Relaxed structures from a DFT study of one Mo atom on free-standing monolayer 1H-TaS2 with one S vacancy in the upper face

They can include metastable forms and reference structures, such as a clean host or a free molecule. Learned potentials proposed many of the starting structures, and made any amorphous part.

A slab (MoS31Ta16, net moment 2 μB), relaxed in rev-vdW-DF2:
48
Lattice="13.3021 0 0 -6.6511 11.52 0 0 0 17" pbc="T T F"
S -6.635 11.495 6.711
S -1.649 2.996 6.859
S -3.255 11.508 6.939
S 3.229 11.456 6.857
S 6.665 0.026 7.047
S 1.668 2.896 7.01
S 8.279 2.875 7.038
S 3.339 5.728 7.045
S 0.031 5.78 7.008
S 6.631 5.763 7.038
S 9.948 5.782 6.994
S -1.629 8.642 7.034
S 1.67 8.6 7.015
S 5.007 8.608 6.989
S 8.276 8.613 6.967
S 4.965 2.881 7.069
Ta 11.662 0.982 8.184
Ta 1.583 0.883 8.4
Ta 9.975 3.84 8.524
Ta -0.014 3.868 8.544
Ta -3.382 9.615 8.507
Ta 3.36 9.633 8.516
Ta 6.663 9.707 8.471
Ta 4.982 0.94 8.597
Ta 8.405 0.93 8.584
Ta 3.315 3.85 8.626
Ta 6.628 3.877 8.629
Ta -1.663 6.674 8.563
Ta 1.682 6.697 8.605
Ta 4.975 6.707 8.617
Ta 8.312 6.716 8.584
Ta 0.072 9.608 8.591
S 10.267 0.028 10.059
S -1.654 2.883 10.119
S 8.344 2.875 10.12
S -0.002 5.747 10.149
S 9.969 5.756 10.131
S -1.678 8.665 10.083
S 1.724 8.655 10.142
S 5.05 8.724 10.083
S 8.257 8.72 10.086
S -3.433 11.517 10.074
S 6.69 0.028 10.152
S 1.518 2.722 10.192
S 4.966 2.857 10.174
S 3.321 5.746 10.198
S 6.655 5.789 10.182
Mo -0.259 0.978 10.289

A slab (MoS31Ta16, net moment 2 μB), relaxed in rev-vdW-DF2:
48
Lattice="13.3021 0 0 -6.6511 11.52 0 0 0 17" pbc="T T F"
S -6.638 11.509 6.711
S -1.672 2.984 6.854
S 8.343 8.575 6.936
S 3.218 11.441 6.857
S 3.313 0.036 6.964
S 6.602 0.006 6.993
S 1.683 2.871 6.988
S 4.96 2.885 7.035
S 8.284 2.904 7.036
S 9.945 5.726 7.044
S 0.023 5.764 7.012
S 3.344 5.755 7.042
S -1.664 8.6 7.033
S 1.644 8.594 7.004
S 4.96 8.618 7.007
S 6.623 5.77 7.065
Ta 11.615 0.922 8.188
Ta 6.662 9.696 8.399
Ta 1.557 0.885 8.468
Ta 8.3 0.951 8.522
Ta -0.03 3.784 8.514
Ta -3.384 9.632 8.504
Ta 3.277 9.591 8.54
Ta 4.971 0.953 8.581
Ta 3.315 3.849 8.614
Ta 6.591 3.834 8.626
Ta 10.035 3.767 8.581
Ta -1.649 6.643 8.589
Ta 1.676 6.707 8.601
Ta 4.96 6.714 8.622
Ta 8.313 6.726 8.594
Ta 0.024 9.615 8.56
S 3.211 -0.001 10.084
S 6.634 0 10.127
S 11.743 2.608 10.06
S 1.604 2.776 10.079
S 8.317 2.847 10.117
S 0.003 5.69 10.139
S 9.956 5.704 10.149
S -1.707 8.631 10.08
S 1.657 8.639 10.146
S 8.246 8.725 10.072
S 3.313 11.501 10.118
S 4.95 2.852 10.18
S 3.32 5.762 10.194
S 6.644 5.781 10.171
S 5.034 8.834 10.19
Mo 5.662 11.241 10.289

A slab (MoS31Ta16, net moment 2 μB), relaxed in rev-vdW-DF2:
48
Lattice="13.3021 0 0 -6.6511 11.52 0 0 0 17" pbc="T T F"
S 4.727 8.491 6.721
S -4.772 8.612 6.828
S -1.629 3.017 6.939
S 3.218 11.489 6.912
S 6.675 5.69 7.008
S 1.603 8.649 7.037
S 3.37 0.03 7.085
S 6.646 0.038 7.129
S 1.68 2.894 7.082
S 5.003 2.865 7.092
S 8.288 2.865 7.062
S 3.28 5.687 7.058
S -3.325 5.776 7.069
S -0.015 5.787 7.065
S -1.63 8.676 7.061
S 0.067 0.006 7.632
Ta 6.548 9.133 8.017
Ta 11.365 1.082 8.36
Ta 5.004 6.651 8.529
Ta 3.296 9.582 8.533
Ta 8.348 0.986 8.645
Ta 9.948 3.841 8.594
Ta 0.004 3.876 8.61
Ta 1.662 6.746 8.614
Ta -1.665 6.78 8.628
Ta 8.257 6.751 8.57
Ta -3.294 9.609 8.607
Ta 5.002 0.998 8.709
Ta 1.893 1.085 8.727
Ta 3.363 3.808 8.67
Ta 6.656 3.832 8.651
Ta 0.013 9.622 8.66
Mo 5.952 10.769 9.908
S 4.977 8.616 10.046
S 8.117 8.892 10.02
S -1.637 2.842 10.111
S 9.943 5.801 10.144
S 6.715 0.013 10.228
S 8.348 2.884 10.208
S -0.011 5.776 10.182
S 3.334 5.783 10.161
S 6.655 5.792 10.158
S -1.689 8.67 10.214
S 1.712 8.663 10.174
S 3.577 11.432 10.235
S 1.61 2.918 10.261
S 5.019 2.905 10.257
S -3.32 11.484 10.279

A slab (MoS31Ta16, net moment 2 μB), relaxed in rev-vdW-DF2:
48
Lattice="13.3021 0 0 -6.6511 11.52 0 0 0 17" pbc="T T F"
S -4.349 9.115 6.132
S 3.389 0.254 7.087
S 1.662 3.025 7.247
S -1.542 8.562 7.196
S 9.822 0.019 7.266
S 6.64 0.064 7.309
S 11.522 3.007 7.306
S 0.005 5.805 7.329
S 1.7 8.669 7.323
S 4.997 2.995 7.399
S 8.231 2.962 7.407
S 3.4 5.834 7.431
S 5.09 8.679 7.358
Ta 7.498 8.083 7.525
S 6.637 5.823 7.598
S 9.813 5.895 7.595
S 13.195 0.117 7.667
Ta -3.289 9.7 8.431
Ta 1.786 1.069 8.681
Ta 11.348 1.06 8.785
Ta -0.002 9.653 8.823
Ta 4.952 0.986 8.858
Ta 8.255 1.037 8.917
Ta -0.028 3.852 8.856
Ta 3.3 3.875 8.947
Ta -1.624 6.718 8.914
Ta 1.669 6.761 8.915
Ta 3.322 9.628 8.913
Ta 9.883 3.818 9.011
Ta 6.615 3.796 9.071
Ta 4.905 6.834 9.105
Mo 6.384 9.772 9.109
Ta 8.219 6.275 9.577
S -4.953 8.649 9.842
S -1.807 8.723 10.27
S -3.419 11.442 10.257
S 1.57 2.787 10.401
S 1.603 8.704 10.445
S -0.079 11.509 10.431
S 9.912 0.016 10.468
S 4.886 2.828 10.524
S 11.671 2.815 10.45
S 0.014 5.76 10.462
S 3.241 5.77 10.545
S 8.271 2.823 10.6
S 4.893 8.768 10.636
S -3.117 5.676 10.729
S 6.384 5.672 10.868

A slab (MoS31Ta16, net moment 2 μB), relaxed in rev-vdW-DF2:
48
Lattice="13.3021 0 0 -6.6511 11.52 0 0 0 17" pbc="T T F"
S -4.434 9.188 6.184
S 3.382 0.276 7.091
S -1.553 8.532 7.213
S 6.66 0.067 7.319
S 1.599 3.038 7.281
S 5.044 3.008 7.346
S 9.945 -0.001 7.42
S 8.301 2.912 7.449
S -0.023 5.749 7.405
S 3.341 5.828 7.419
S 1.665 8.658 7.377
S 11.602 2.8 7.492
S 6.658 5.859 7.498
Ta 7.361 8.174 7.543
S 4.968 8.706 7.464
S 9.872 5.797 7.585
Ta -3.279 9.731 8.402
Ta 4.971 1.052 8.849
Ta 1.953 1.239 8.806
Ta 3.364 3.856 8.928
Ta -0.022 9.676 8.853
Ta 8.268 0.975 8.976
Ta -0.047 3.835 8.985
Ta 6.635 3.834 9.024
Ta -1.656 6.709 8.954
Ta 1.64 6.753 8.96
Ta 3.22 9.64 9.034
Ta 11.387 0.944 9.125
Ta 9.909 3.803 9.073
Ta 4.889 6.722 9.082
Mo 6.139 9.646 9.36
Ta 8.223 6.339 9.472
S -4.982 8.705 9.782
S 0.169 0.21 9.97
S -1.842 8.738 10.275
S -3.314 11.444 10.286
S 6.539 0.009 10.459
S 1.684 2.93 10.516
S 4.957 2.861 10.521
S -0.017 5.775 10.526
S 1.501 8.669 10.512
S 8.247 2.837 10.6
S 11.622 2.871 10.618
S 3.231 5.731 10.555
S 9.809 -0.001 10.67
S -3.17 5.709 10.728
S 4.73 8.527 10.739
S 6.441 5.663 10.816

A slab (MoS31Ta16, net moment 2 μB), relaxed in rev-vdW-DF2:
48
Lattice="13.3021 0 0 -6.6511 11.52 0 0 0 17" pbc="T T F"
S 1.611 2.919 6.739
S 5.019 2.905 6.743
S -3.32 11.485 6.721
S 6.714 0.013 6.771
S 8.347 2.884 6.793
S -0.01 5.776 6.82
S 3.333 5.782 6.839
S 6.655 5.791 6.843
S -1.689 8.67 6.785
S 1.712 8.664 6.824
S 3.577 11.433 6.765
S -1.637 2.843 6.888
S 9.943 5.8 6.856
S 4.978 8.616 6.955
S 8.117 8.891 6.98
Mo 5.953 10.769 7.092
Ta 5.003 0.998 8.292
Ta 1.894 1.087 8.272
Ta 3.365 3.809 8.331
Ta 6.655 3.831 8.35
Ta 0.014 9.622 8.34
Ta 8.346 0.985 8.356
Ta 9.947 3.84 8.406
Ta 0.004 3.875 8.391
Ta 1.664 6.748 8.386
Ta -1.666 6.781 8.372
Ta 8.258 6.751 8.43
Ta -3.294 9.609 8.393
Ta 5.003 6.65 8.471
Ta 3.296 9.581 8.466
Ta 11.367 1.083 8.638
Ta 6.548 9.132 8.983
S 0.068 0.005 9.366
S 3.37 0.031 9.914
S 6.645 0.038 9.872
S 1.68 2.895 9.918
S 5.003 2.865 9.909
S 8.288 2.866 9.938
S 3.28 5.688 9.942
S -3.325 5.775 9.932
S -0.015 5.787 9.934
S -1.63 8.676 9.939
S 6.676 5.69 9.991
S 1.603 8.65 9.964
S -1.629 3.017 10.061
S 3.218 11.49 10.085
S -4.772 8.613 10.172
S 4.727 8.492 10.279

A slab (MoS31Ta16, net moment 2 μB), relaxed in rev-vdW-DF2:
48
Lattice="13.3021 0 0 -6.6511 11.52 0 0 0 17" pbc="T T F"
S 8.114 2.745 6.18
S -3.295 5.931 6.27
S 4.908 8.498 6.34
S 3.099 11.353 6.267
S 6.587 5.723 6.403
S 8.295 8.634 6.389
S -0.07 11.452 6.447
S 4.948 2.859 6.48
S 3.275 5.666 6.548
S 1.605 8.497 6.493
S -1.657 8.62 6.477
S -3.269 11.514 6.484
S 1.596 2.932 6.721
S -0.008 5.563 6.732
S 0.263 0.045 7.026
S -1.61 2.857 7.22
Ta 9.596 3.958 7.507
Mo 11.421 0.498 7.647
Ta 8.263 0.881 7.92
Ta 8.24 6.69 7.935
Ta 6.513 9.396 7.888
Ta 6.62 3.82 7.979
Ta 4.987 6.673 8.029
Ta 3.311 9.494 7.971
Ta -3.355 9.571 8.022
Ta 0.012 9.561 8.048
Ta 5.025 0.978 8.074
Ta -1.676 6.743 8.052
Ta 2.05 1.067 8.189
Ta 3.396 3.794 8.153
Ta 1.708 6.674 8.151
Ta 0.134 3.821 8.602
S 9.955 5.642 9.411
Ta 10.749 2.302 9.455
S 8.397 2.85 9.49
S 8.23 8.65 9.519
S 3.377 11.479 9.546
S 6.675 5.729 9.558
S -1.684 8.627 9.606
S 1.68 8.643 9.628
S 4.971 8.611 9.586
S 0.071 11.504 9.586
S 5.12 2.861 9.658
S 3.386 5.739 9.681
S -3.22 11.393 9.723
S -0.039 5.91 9.792
S 1.926 2.792 9.905
S -0.917 3.08 10.82

A slab (MoS31Ta16, net moment 2 μB), relaxed in rev-vdW-DF2:
48
Lattice="13.3021 0 0 -6.6511 11.52 0 0 0 17" pbc="T T F"
S 8.102 2.7 6.131
S -3.296 5.985 6.277
S 6.577 5.75 6.402
S -0.038 11.445 6.449
S 3.383 11.374 6.367
S 4.889 2.824 6.472
S 1.682 8.56 6.547
S 4.97 8.584 6.521
S -1.654 8.653 6.538
S 8.272 8.705 6.545
S 3.278 5.696 6.568
S -3.452 11.491 6.595
S 1.539 2.84 6.741
S 0 5.6 6.735
S -1.637 2.908 7.16
Ta 9.544 3.979 7.428
Mo 11.653 0.643 7.889
Ta 8.363 0.843 7.893
Ta 6.588 3.82 7.93
Ta 8.237 6.659 7.985
Ta 5.007 0.927 8.05
Ta 3.324 3.796 8.141
Ta 5.023 6.646 8.079
Ta -1.653 6.757 8.088
Ta -3.33 9.574 8.14
Ta 0.043 9.595 8.083
Ta 3.341 9.573 8.083
Ta 1.713 6.701 8.175
Ta 6.584 9.299 8.209
Ta 1.821 1.015 8.315
Ta 0.104 3.823 8.573
S 6.7 11.371 9.333
S 8.361 2.84 9.404
S 10.004 5.555 9.405
Ta 10.75 2.45 9.477
S 6.748 0.033 9.571
S 10.052 0.068 9.632
S 5.089 2.836 9.603
S 6.677 5.65 9.588
S 3.377 5.718 9.689
S 4.929 8.502 9.737
S 8.366 8.483 9.689
S -1.619 8.625 9.668
S 1.701 8.662 9.678
S -3.198 11.45 9.748
S -0.005 5.91 9.802
S 1.913 2.807 9.915
S -0.934 3.2 10.869

A slab (MoS31Ta16, net moment 2 μB), relaxed in rev-vdW-DF2:
48
Lattice="13.3021 0 0 -6.6511 11.52 0 0 0 17" pbc="T T F"
S -1.659 3.183 6.716
S 3.188 11.346 6.827
S 1.689 2.982 6.905
S -3.228 11.416 6.941
S 8.243 2.894 6.997
S 0.036 5.809 7.038
S 4.985 2.914 7.073
S 3.366 5.746 7.13
S -3.368 5.834 7.054
S 6.629 5.754 7.093
S -1.631 8.636 7.063
S 1.681 8.593 7.07
S 4.995 8.593 7.086
S 8.316 8.614 7.086
S 0.019 11.511 7.064
S 6.616 11.456 7.63
Ta 11.283 1.287 8.012
Ta 1.901 1.132 8.361
Ta 0.003 3.87 8.53
Ta 9.906 3.866 8.525
Ta 5.004 0.98 8.591
Ta 8.362 1.001 8.564
Ta 3.312 3.796 8.647
Ta -1.646 6.704 8.613
Ta -3.292 9.577 8.614
Ta 0.04 9.573 8.628
Ta 3.33 9.573 8.607
Ta 6.661 3.833 8.651
Ta 1.678 6.689 8.661
Ta 5.02 6.694 8.707
Ta 8.27 6.701 8.672
Ta 6.654 9.338 8.736
Mo -0.309 0.98 9.903
S 10.297 0.047 10.018
S 11.622 2.905 10.042
S 6.715 0.007 10.143
S -3.366 11.519 10.11
S 1.458 2.703 10.236
S 4.973 2.852 10.198
S 8.344 2.856 10.162
S -3.308 5.737 10.162
S -0.007 5.704 10.171
S 3.314 5.701 10.23
S -1.638 8.636 10.186
S 1.707 8.646 10.204
S 6.657 5.717 10.256
S -4.925 8.663 10.268
S 4.957 8.653 10.284

A slab (MoS31Ta16, net moment 2 μB), relaxed in rev-vdW-DF2:
48
Lattice="13.3021 0 0 -6.6511 11.52 0 0 0 17" pbc="T T F"
Mo 5.521 10.881 6.697
S 4.88 8.616 6.789
S 3.238 11.452 6.79
S 6.633 0.017 6.938
S -1.587 2.795 6.917
S 4.998 2.894 6.913
S 8.324 2.901 6.916
S 3.326 5.748 6.938
S 6.669 5.767 6.918
S 9.954 5.752 6.921
S 1.625 8.627 6.9
S -1.69 8.674 6.948
S -5.028 8.763 6.916
S 0.006 5.727 6.952
S 3.294 0.051 7.088
S 1.683 2.837 7.085
S 0.17 0.111 8.473
Ta 5.052 1.045 8.54
Ta 8.291 1.013 8.497
Ta 6.629 3.83 8.479
Ta 9.996 3.818 8.482
Ta -0.028 3.868 8.548
Ta 3.415 3.865 8.537
Ta -1.695 6.718 8.478
Ta 1.683 6.747 8.495
Ta 5.023 6.695 8.495
Ta 8.299 6.766 8.479
Ta -3.317 9.571 8.55
Ta 0.024 9.612 8.495
Ta 3.252 9.568 8.463
Ta 11.273 1.049 8.609
Ta 6.54 9.254 8.607
Ta 2.153 1.247 8.957
S 6.673 5.763 10.047
S 9.948 5.75 10.029
S 6.678 0.008 10.068
S -1.633 2.898 10.139
S 5.051 2.925 10.128
S 8.321 2.908 10.051
S -0.01 5.805 10.053
S 3.344 5.791 10.064
S -1.632 8.62 10.06
S 1.654 8.644 10.067
S 4.879 8.614 10.142
S -4.964 8.674 10.139
S 3.237 11.451 10.142
S 1.645 3.101 10.301
S -3.148 11.407 10.303

A slab (MoS31Ta16, net moment 4 μB), relaxed in rev-vdW-DF2:
48
Lattice="13.3021 0 0 -6.6511 11.52 0 0 0 17" pbc="T T F"
S 5.257 8.538 6.705
S 3.27 0.008 6.757
S 6.663 0.002 6.75
S 1.652 2.867 6.825
S 8.311 2.907 6.847
S -0.034 5.78 6.807
S 3.403 5.767 6.834
S -1.708 8.584 6.761
S 1.715 8.643 6.762
S 3.338 11.512 6.786
S 6.655 11.487 6.832
S 4.996 2.894 6.86
S 11.601 2.91 6.859
S 6.673 5.736 7.022
S 9.775 5.989 7.011
Ta 7.736 7.905 7.04
Ta 4.994 0.918 8.338
Ta 8.31 0.956 8.34
Ta 1.692 6.72 8.329
Ta 0.002 9.617 8.288
Ta 3.453 9.557 8.298
Ta -3.2 9.685 8.32
Ta 1.634 0.923 8.387
Ta 11.644 0.922 8.387
Ta 9.926 3.845 8.445
Ta 0.005 3.86 8.377
Ta 3.3 3.853 8.397
Ta -1.648 6.722 8.42
Ta 6.662 3.746 8.502
Ta 4.961 6.755 8.482
Mo 6.466 9.722 8.481
Ta 8.231 6.222 9.058
S 8.311 8.591 9.448
S 1.691 8.676 9.834
S 1.641 2.859 9.939
S 11.645 2.855 9.93
S 0.051 5.782 9.932
S -1.641 8.659 9.926
S -3.322 11.515 9.939
S 0.013 11.473 9.896
S 3.302 11.466 9.887
S 0.001 0.058 10.017
S 4.93 2.788 9.955
S 8.342 2.778 10.01
S 3.279 5.768 9.963
S 4.952 8.672 10.032
S -3.076 5.686 10.208
S 6.366 5.599 10.295
